Relaxed structures from a DFT study of Co on Cd's site at the I2 stacking fault on (0001) in CdSe (P63mc)

They can include metastable forms and reference structures, such as a clean host or a free molecule. Learned potentials proposed many of the starting structures, and made any amorphous part.

A guest at one site (Cd95CoSe96, net moment 3 μB), relaxed in r2SCAN:
192
Lattice="13.0197 -7.5169 0 0 15.0338 0 -2.1699 -1.2528 28.3137" pbc="T T T"
Cd 6.5 3.754 -0.003
Se 0 0.001 2.456
Se 6.509 -3.757 2.656
Se 10.852 -3.762 2.654
Se 4.334 0.002 2.654
Se 8.68 0.001 2.652
Se 2.168 3.754 2.654
Se 6.511 3.76 2.656
Se 10.853 3.764 2.654
Se 0 7.517 2.656
Se 4.34 7.518 2.652
Se 8.685 7.519 2.654
Se 2.166 11.28 2.655
Cd 10.887 -6.284 3.488
Cd 4.338 -2.503 3.531
Cd 8.681 -2.506 3.532
Cd 2.132 1.232 3.488
Cd 6.507 1.253 3.532
Cd 10.85 1.256 3.531
Cd 0 5.01 3.532
Cd 4.338 5.01 3.531
Cd 8.682 5.014 3.531
Cd 2.169 8.772 3.532
Cd 6.512 8.77 3.531
Cd 0 12.572 3.488
Se 10.865 -6.272 6.156
Se 4.342 -2.505 6.192
Se 8.682 -2.506 6.193
Se 2.156 1.245 6.156
Se 6.508 1.252 6.193
Se 10.85 1.256 6.192
Se 0.001 5.013 6.192
Se 4.338 5.011 6.192
Se 8.68 5.011 6.192
Se 2.171 8.773 6.193
Se 6.512 8.769 6.192
Se 0.001 12.546 6.156
Cd 6.512 -3.758 7.074
Cd 10.853 -3.77 7.058
Cd 0.001 0.001 7.085
Cd 4.328 0.005 7.059
Cd 8.68 0.001 7.075
Cd 2.168 3.746 7.059
Cd 6.509 3.759 7.073
Cd 10.861 3.767 7.058
Cd 0.001 7.519 7.074
Cd 4.341 7.517 7.075
Cd 8.692 7.522 7.057
Cd 2.161 11.284 7.058
Se 6.511 -3.758 9.735
Se 10.85 -3.761 9.723
Se 0.002 0.001 9.739
Se 4.337 0.002 9.723
Se 8.68 0.002 9.736
Se 2.17 3.754 9.723
Se 6.511 3.759 9.734
Se 10.855 3.76 9.722
Se 0.001 7.517 9.735
Se 4.342 7.516 9.736
Se 8.684 7.52 9.722
Se 2.168 11.277 9.723
Cd 10.849 -6.262 10.614
Cd 4.337 -2.504 10.606
Cd 8.684 -2.506 10.61
Cd 2.173 1.255 10.618
Cd 6.506 1.252 10.61
Cd 10.851 1.256 10.611
Cd 0.001 5.008 10.606
Cd 4.337 5.008 10.61
Cd 8.685 5.014 10.603
Cd 2.172 8.773 10.61
Cd 6.514 8.769 10.611
Cd 0.001 12.526 10.614
Se 10.85 -6.263 13.273
Se 4.342 -2.507 13.269
Se 8.682 -2.503 13.272
Se 2.171 1.253 13.277
Se 6.507 1.252 13.272
Se 10.851 1.254 13.272
Se 0 5.013 13.269
Se 4.338 5.009 13.272
Se 8.681 5.012 13.265
Se 2.173 8.77 13.272
Se 6.512 8.769 13.272
Se 0.002 12.528 13.273
Cd 6.51 6.262 14.15
Cd 8.68 -5.009 14.154
Cd 2.173 -1.255 14.154
Cd 6.51 -1.254 14.156
Cd 10.852 -1.251 14.159
Cd 0 2.509 14.154
Cd 4.341 2.506 14.163
Cd 8.678 2.506 14.15
Cd 2.17 6.265 14.156
Cd 10.849 6.264 14.152
Cd 0.003 10.021 14.154
Cd 4.342 10.023 14.158
Se 8.681 -5.008 16.815
Se 2.173 -1.256 16.815
Se 6.51 -1.253 16.818
Se 10.85 -1.253 16.821
Se -0.001 2.509 16.815
Se 4.341 2.506 16.824
Se 8.676 2.505 16.811
Se 2.17 6.264 16.818
Se 6.508 6.261 16.811
Se 10.849 6.264 16.812
Se 0.003 10.022 16.815
Se 4.34 10.023 16.821
Cd 6.511 -3.758 17.706
Cd 10.849 -3.759 17.71
Cd 0.003 0.002 17.69
Cd 4.339 -0.002 17.706
Cd 8.679 0.002 17.704
Cd 2.168 3.759 17.706
Cd 6.512 3.76 17.71
Cd 10.849 3.755 17.69
Cd 0 7.518 17.706
Cd 4.341 7.515 17.704
Cd 8.676 7.518 17.69
Cd 2.169 11.276 17.71
Se 6.515 -3.759 20.368
Se 10.849 -3.762 20.372
Se 0.003 0.002 20.351
Se 4.335 -0.004 20.369
Se 8.677 0.006 20.367
Se 2.163 3.758 20.368
Se 6.513 3.761 20.372
Se 10.849 3.755 20.351
Se 0.001 7.523 20.368
Se 4.343 7.513 20.367
Se 8.675 7.519 20.351
Se 2.166 11.277 20.372
Cd 6.51 -1.252 21.249
Cd 10.849 -1.25 21.24
Cd 4.338 2.505 21.24
Cd 2.17 6.265 21.249
Cd 10.849 6.264 21.21
Cd 4.341 10.022 21.24
Cd 8.68 -5.019 21.258
Cd 2.161 -1.25 21.258
Cd -0.002 2.498 21.258
Cd 8.686 2.511 21.259
Cd 6.517 6.268 21.258
Cd -0.007 10.028 21.258
Se 8.678 -5.033 23.921
Se 6.509 -1.252 23.911
Se 10.848 -1.253 23.902
Se 2.149 -1.24 23.921
Se 0 2.483 23.921
Se 4.34 2.507 23.902
Se 8.699 2.517 23.921
Se 2.169 6.265 23.911
Se 6.528 6.277 23.921
Se 10.848 6.265 23.867
Se -0.021 10.034 23.921
Se 4.338 10.024 23.902
Cd 6.511 -3.762 24.786
Cd 10.849 -3.761 24.773
Cd -0.035 -0.019 24.834
Cd 4.334 0.001 24.786
Cd 8.681 0.005 24.786
Cd 2.167 3.755 24.785
Cd 6.512 3.761 24.774
Cd 10.849 3.798 24.834
Cd -0.004 7.522 24.786
Cd 4.344 7.518 24.786
Cd 8.711 7.499 24.833
Cd 2.166 11.278 24.773
Se 6.539 -3.779 27.446
Se 10.848 -3.75 27.432
Se 4.305 -0.015 27.446
Se 8.682 0.038 27.447
Se 2.138 3.738 27.446
Se 6.502 3.756 27.433
Se 4.372 7.502 27.447
Se -0.004 7.555 27.446
Se 2.175 11.272 27.432
Se -0.166 -0.095 27.503
Se 10.849 3.95 27.503
Se 8.843 7.423 27.503
Co 10.848 -8.768 28.311
Cd 8.712 -5.063 28.309
Cd 4.348 -5.015 28.311
Cd 2.107 -1.255 28.308
Cd 6.508 -1.251 28.303
Cd -0.035 2.455 28.308
Cd 8.707 2.562 28.309
Cd -2.171 6.275 28.31
Cd 2.168 6.265 28.303
Cd 6.571 6.262 28.308
Cd -0.029 10.079 28.309
